Relaxed surfaces of In8As7P (F-43m)

Miller indices refer to the conventional cell with roughly a = 12.3 Å. A slab's termination, or an adsorbate's site, needn't be the most stable one. Unless it was free, the lattice is the bulk crystal's, which may come from another functional.

A (110) slab (14 As, 16 In and 2 P atoms), relaxed in r2SCAN+rVV10 with the first 16 atoms held:
32
Lattice="8.5656 0 0 0 12.1135 0 0 0 20.8015" pbc="T T F"
As 0 0.005 9.349
P 4.283 0 9.349
In 2.179 1.488 9.349
In 6.387 1.488 9.349
As 0 6.052 9.349
As 4.283 6.057 9.349
In 2.139 7.573 9.349
In 6.427 7.573 9.349
As 2.138 3.028 11.487
As 6.428 3.028 11.487
In 4.283 4.541 11.493
In 0 4.569 11.527
As 2.145 9.085 11.493
As 6.421 9.085 11.493
In 0 10.598 11.488
In 4.283 10.626 11.453
As 2.148 2.743 6.993
As 6.417 2.743 6.993
As 2.163 8.851 7.003
As 6.403 8.851 7.003
In 0 4.033 7.698
In 4.283 4.059 7.676
In 0 10.122 7.679
In 4.283 10.177 7.723
In 2.138 1.038 13.167
In 6.428 1.038 13.167
In 2.129 7.08 13.158
In 6.437 7.08 13.158
P 0 5.858 13.749
As 4.283 11.84 13.827
As 4.283 5.786 13.859
As 0 11.842 13.854

A (110) slab (14 As, 16 In and 2 P atoms), relaxed in r2SCAN+rVV10 with the first 16 atoms held:
32
Lattice="8.5656 0 0 0 12.1135 0 0 0 20.8015" pbc="T T F"
As 4.283 5.786 5.693
As 0 11.842 5.697
As 4.283 11.84 5.724
P 0 5.858 5.803
In 2.138 1.038 6.384
In 6.428 1.038 6.384
In 2.129 7.08 6.393
In 6.437 7.08 6.393
In 0 4.569 8.024
As 2.138 3.028 8.065
As 6.428 3.028 8.065
In 4.283 4.541 8.059
As 2.145 9.085 8.058
As 6.421 9.085 8.058
In 0 10.598 8.064
In 4.283 10.626 8.099
As 0 0.035 10.206
P 4.283 0.037 10.179
As 0 6.077 10.217
As 4.283 6.088 10.215
In 2.183 1.538 10.296
In 6.382 1.538 10.296
In 2.138 7.636 10.318
In 6.427 7.636 10.318
In 0 4.085 11.889
In 4.283 4.119 11.908
In 0 10.191 11.907
In 4.283 10.262 11.852
As 2.151 2.802 12.626
As 6.414 2.802 12.626
As 2.168 8.942 12.628
As 6.397 8.942 12.628

A (110) slab with O added as an adsorbate (14 As, 16 In, 1 O and 2 P atoms), relaxed in r2SCAN+rVV10 with the first 16 atoms held:
33
Lattice="8.5656 0 0 0 12.1135 0 0 0 20.8015" pbc="T T F"
As 2.148 2.743 5.743
As 6.417 2.743 5.743
As 2.163 8.851 5.753
As 6.403 8.851 5.753
In 0 4.033 6.448
In 4.283 4.059 6.426
In 0 10.122 6.429
In 4.283 10.177 6.473
As 0 0.005 8.099
P 4.283 0 8.099
In 2.179 1.488 8.099
In 6.387 1.488 8.099
As 0 6.052 8.099
As 4.283 6.057 8.099
In 2.139 7.573 8.099
In 6.427 7.573 8.099
As 2.069 3.051 10.228
As 6.433 3.066 10.247
As 2.132 9.214 10.166
In 4.238 4.53 10.299
As 6.376 9.062 10.299
In 4.311 10.731 10.283
In 8.538 4.712 10.441
In 8.482 10.676 10.381
In 2.103 1.107 11.945
In 6.33 6.993 11.914
In 2.583 7.453 11.943
In 6.392 1.123 11.965
As 4.25 11.916 12.65
As 4.214 5.692 12.698
As 8.529 11.935 12.709
P 8.409 5.877 12.804
O 0.837 7.106 12.996

A (110) slab with O added as an adsorbate (14 As, 16 In, 1 O and 2 P atoms), relaxed in r2SCAN+rVV10 with the first 16 atoms held:
33
Lattice="8.5656 0 0 0 12.1135 0 0 0 20.8015" pbc="T T F"
As 2.148 2.743 5.743
As 6.417 2.743 5.743
As 2.163 8.851 5.753
As 6.403 8.851 5.753
In 0 4.033 6.448
In 4.283 4.059 6.426
In 0 10.122 6.429
In 4.283 10.177 6.473
As 0 0.005 8.099
P 4.283 0 8.099
In 2.179 1.488 8.099
In 6.387 1.488 8.099
As 0 6.052 8.099
As 4.283 6.057 8.099
In 2.139 7.573 8.099
In 6.427 7.573 8.099
As 2.151 3.037 10.255
As 6.412 3.037 10.255
In 8.564 4.568 10.289
As 2.15 9.11 10.253
As 6.416 9.109 10.254
In 4.283 10.705 10.295
In 4.282 4.61 10.366
In 0 10.663 10.358
In 2.131 1.103 11.989
In 6.432 1.102 11.989
In 2.22 7.195 12.02
In 6.339 7.195 12.023
P 8.562 5.974 12.475
As 4.281 11.904 12.661
As 8.565 11.901 12.7
As 4.279 5.797 12.764
O 8.564 5.019 13.643

A (110) slab with O added as an adsorbate (14 As, 16 In, 1 O and 2 P atoms), relaxed in r2SCAN+rVV10 with the first 16 atoms held:
33
Lattice="8.5656 0 0 0 12.1135 0 0 0 20.8015" pbc="T T F"
As 2.148 2.743 5.743
As 6.417 2.743 5.743
As 2.163 8.851 5.753
As 6.403 8.851 5.753
In 0 4.033 6.448
In 4.283 4.059 6.426
In 0 10.122 6.429
In 4.283 10.177 6.473
As 0 0.005 8.099
P 4.283 0 8.099
In 2.179 1.488 8.099
In 6.387 1.488 8.099
As 0 6.052 8.099
As 4.283 6.057 8.099
In 2.139 7.573 8.099
In 6.427 7.573 8.099
As 6.354 3.045 10.235
As 6.414 9.196 10.172
As 2.155 3.067 10.25
In 8.52 4.533 10.297
As 2.123 9.064 10.297
In 0.032 10.689 10.341
In 4.225 10.702 10.321
In 4.265 4.702 10.426
In 6.403 1.097 11.949
In 1.988 7.015 11.925
In 2.12 1.116 11.963
In 6.772 7.418 11.967
P 8.468 5.755 12.552
As 4.258 11.914 12.671
As 8.548 11.923 12.688
As 4.075 5.799 12.915
O 5.096 7.233 13.105

A (110) slab with S added as an adsorbate (14 As, 16 In, 2 P and 1 S atoms), relaxed in r2SCAN+rVV10 with the first 16 atoms held:
33
Lattice="8.5656 0 0 0 12.1135 0 0 0 20.8015" pbc="T T F"
As 2.148 2.743 5.743
As 6.417 2.743 5.743
As 2.163 8.851 5.753
As 6.403 8.851 5.753
In 0 4.033 6.448
In 4.283 4.059 6.426
In 0 10.122 6.429
In 4.283 10.177 6.473
As 0 0.005 8.099
P 4.283 0 8.099
In 2.179 1.488 8.099
In 6.387 1.488 8.099
As 0 6.052 8.099
As 4.283 6.057 8.099
In 2.139 7.573 8.099
In 6.427 7.573 8.099
As 2.091 3.032 10.242
As 6.422 3.09 10.249
As 2.135 9.185 10.169
In 4.218 4.565 10.326
As 6.398 9.051 10.292
In 4.309 10.706 10.29
In 0.01 4.686 10.381
In 8.518 10.667 10.382
In 6.156 6.995 11.892
In 2.11 1.088 11.966
In 6.408 1.137 11.959
In 2.278 7.488 12.091
As 4.272 11.912 12.646
P 8.085 5.621 12.747
As 4.028 5.746 12.707
As 8.528 11.925 12.713
S 0.276 7.501 13.481

A (110) slab with S added as an adsorbate (14 As, 16 In, 2 P and 1 S atoms), relaxed in r2SCAN+rVV10 with the first 16 atoms held:
33
Lattice="8.5656 0 0 0 12.1135 0 0 0 20.8015" pbc="T T F"
As 2.148 2.743 5.743
As 6.417 2.743 5.743
As 2.163 8.851 5.753
As 6.403 8.851 5.753
In 0 4.033 6.448
In 4.283 4.059 6.426
In 0 10.122 6.429
In 4.283 10.177 6.473
As 0 0.005 8.099
P 4.283 0 8.099
In 2.179 1.488 8.099
In 6.387 1.488 8.099
As 0 6.052 8.099
As 4.283 6.057 8.099
In 2.139 7.573 8.099
In 6.427 7.573 8.099
As 2.157 3.033 10.246
As 6.405 3.032 10.248
In 8.563 4.52 10.24
As 2.151 9.107 10.271
As 6.416 9.103 10.274
In 4.284 10.728 10.331
In 4.281 4.603 10.355
In -0.001 10.673 10.375
In 2.109 1.167 12.05
In 6.452 1.162 12.049
In 6.341 7.149 12.01
In 2.23 7.156 12.006
P 0.005 5.903 12.391
As 8.564 11.911 12.716
As 4.28 11.961 12.685
As 4.282 5.752 12.773
S 0.015 4.386 13.709

A (110) slab with S added as an adsorbate (14 As, 16 In, 2 P and 1 S atoms), relaxed in r2SCAN+rVV10 with the first 16 atoms held:
33
Lattice="8.5656 0 0 0 12.1135 0 0 0 20.8015" pbc="T T F"
As 4.283 5.786 5.693
As 0 11.842 5.697
As 4.283 11.84 5.724
P 0 5.858 5.803
In 2.138 1.038 6.384
In 6.428 1.038 6.384
In 2.129 7.08 6.393
In 6.437 7.08 6.393
In 0 4.569 8.024
As 2.138 3.028 8.065
As 6.428 3.028 8.065
In 4.283 4.541 8.059
As 2.145 9.085 8.058
As 6.421 9.085 8.058
In 0 10.598 8.064
In 4.283 10.626 8.099
P 4.284 0.086 10.108
As 0.003 6.12 10.226
As 4.236 6.07 10.21
In 2.149 1.528 10.326
In 6.418 1.542 10.29
In 6.367 7.606 10.292
In 2.153 7.72 10.337
As 8.556 12.063 10.259
In 4.257 4.099 11.906
In 8.553 4.116 11.886
In 8.297 10.044 11.895
In 4.395 10.588 12.015
As 2.119 2.804 12.643
As 6.408 2.806 12.616
As 6.132 8.827 12.646
As 1.727 8.651 12.828
S 2.447 10.74 13.448

A (110) slab with S added as an adsorbate (14 As, 16 In, 2 P and 1 S atoms), relaxed in r2SCAN+rVV10 with the first 16 atoms held:
33
Lattice="8.5656 0 0 0 12.1135 0 0 0 20.8015" pbc="T T F"
As 2.148 2.743 5.743
As 6.417 2.743 5.743
As 2.163 8.851 5.753
As 6.403 8.851 5.753
In 0 4.033 6.448
In 4.283 4.059 6.426
In 0 10.122 6.429
In 4.283 10.177 6.473
As 0 0.005 8.099
P 4.283 0 8.099
In 2.179 1.488 8.099
In 6.387 1.488 8.099
As 0 6.052 8.099
As 4.283 6.057 8.099
In 2.139 7.573 8.099
In 6.427 7.573 8.099
As 2.181 3.029 10.244
As 2.144 9.167 10.177
As 6.4 3.09 10.255
In 0.048 4.559 10.32
As 6.423 9.048 10.298
In 4.308 10.689 10.323
In 8.528 10.668 10.345
In 4.251 4.689 10.379
In 6.685 6.996 11.901
In 2.151 1.082 11.965
In 6.427 1.129 11.958
In 1.977 7.45 12.088
P 0.22 5.788 12.569
As 4.302 11.906 12.671
As 8.56 11.919 12.683
As 4.711 5.594 12.87
S 3.878 7.595 13.584

A (110) slab with S added as an adsorbate (14 As, 16 In, 2 P and 1 S atoms), relaxed in r2SCAN+rVV10 with the first 16 atoms held:
33
Lattice="8.5656 0 0 0 12.1135 0 0 0 20.8015" pbc="T T F"
As 2.148 2.743 5.743
As 6.417 2.743 5.743
As 2.163 8.851 5.753
As 6.403 8.851 5.753
In 0 4.033 6.448
In 4.283 4.059 6.426
In 0 10.122 6.429
In 4.283 10.177 6.473
As 0 0.005 8.099
P 4.283 0 8.099
In 2.179 1.488 8.099
In 6.387 1.488 8.099
As 0 6.052 8.099
As 4.283 6.057 8.099
In 2.139 7.573 8.099
In 6.427 7.573 8.099
As 6.416 3.088 10.183
As 6.382 9.108 10.245
As 2.139 2.974 10.291
In 0.03 4.589 10.336
As 2.147 9.16 10.258
In 8.51 10.646 10.338
In 4.299 10.765 10.307
In 4.254 4.594 10.378
In 1.896 0.971 11.948
In 6.434 7.122 11.928
In 2.116 7.16 11.921
In 6.526 1.431 12.152
P 0.001 5.901 12.523
As 4.265 5.872 12.697
As 8.327 11.827 12.726
As 3.872 11.619 12.814
S 4.548 1.579 13.55

A (110) slab (14 As, 16 In and 2 P atoms), relaxed in r2SCAN+rVV10 with the first 16 atoms held:
32
Lattice="8.5656 0 0 0 12.1135 0 0 0 20.8015" pbc="T T F"
As 2.148 2.743 5.743
As 6.417 2.743 5.743
As 2.163 8.851 5.753
As 6.403 8.851 5.753
In 0 4.033 6.448
In 4.283 4.059 6.426
In 0 10.122 6.429
In 4.283 10.177 6.473
As 0 0.005 8.099
P 4.283 0 8.099
In 2.179 1.488 8.099
In 6.387 1.488 8.099
As 0 6.052 8.099
As 4.283 6.057 8.099
In 2.139 7.573 8.099
In 6.427 7.573 8.099
As 2.138 3.044 10.249
As 6.415 3.045 10.25
As 2.128 9.125 10.245
As 6.397 9.123 10.247
In 8.561 4.595 10.348
In 4.261 10.696 10.294
In 4.278 4.599 10.351
In 8.542 10.664 10.35
In 2.128 7.145 11.931
In 6.443 7.146 11.936
In 2.112 1.095 11.967
In 6.402 1.097 11.966
P 0.003 5.913 12.541
As 4.285 5.87 12.682
As 4.26 11.903 12.656
As 8.542 11.911 12.695
